Relaxed structures from a DFT study of gaseous S3; name: trisulfur

They can include metastable forms and fragments. An ion may have rearranged or come apart. Learned potentials proposed many of the starting structures.

The neutral form of the molecule with SMILES [S-][S+]=S (3 S atoms, singlet), relaxed in ωB97X-D3(BJ):
3
pbc="F F F"
S 1.63 -0.237 0.01
S -0.043 0.669 0.069
S -1.588 -0.433 -0.079

The cation of the molecule with SMILES [S-][S+]=S (3 S atoms, charge +1, doublet), relaxed in ωB97X-D3(BJ):
3
pbc="F F F"
S 1.102 -0.535 -0.022
S -0.127 1.131 0.142
S -0.975 -0.596 -0.119

The anion of the molecule with SMILES [S-][S+]=S (3 S atoms, charge -1, doublet), relaxed in ωB97X-D3(BJ):
3
pbc="F F F"
S 1.678 -0.245 -0.038
S -0.046 0.705 0.086
S -1.632 -0.46 -0.048
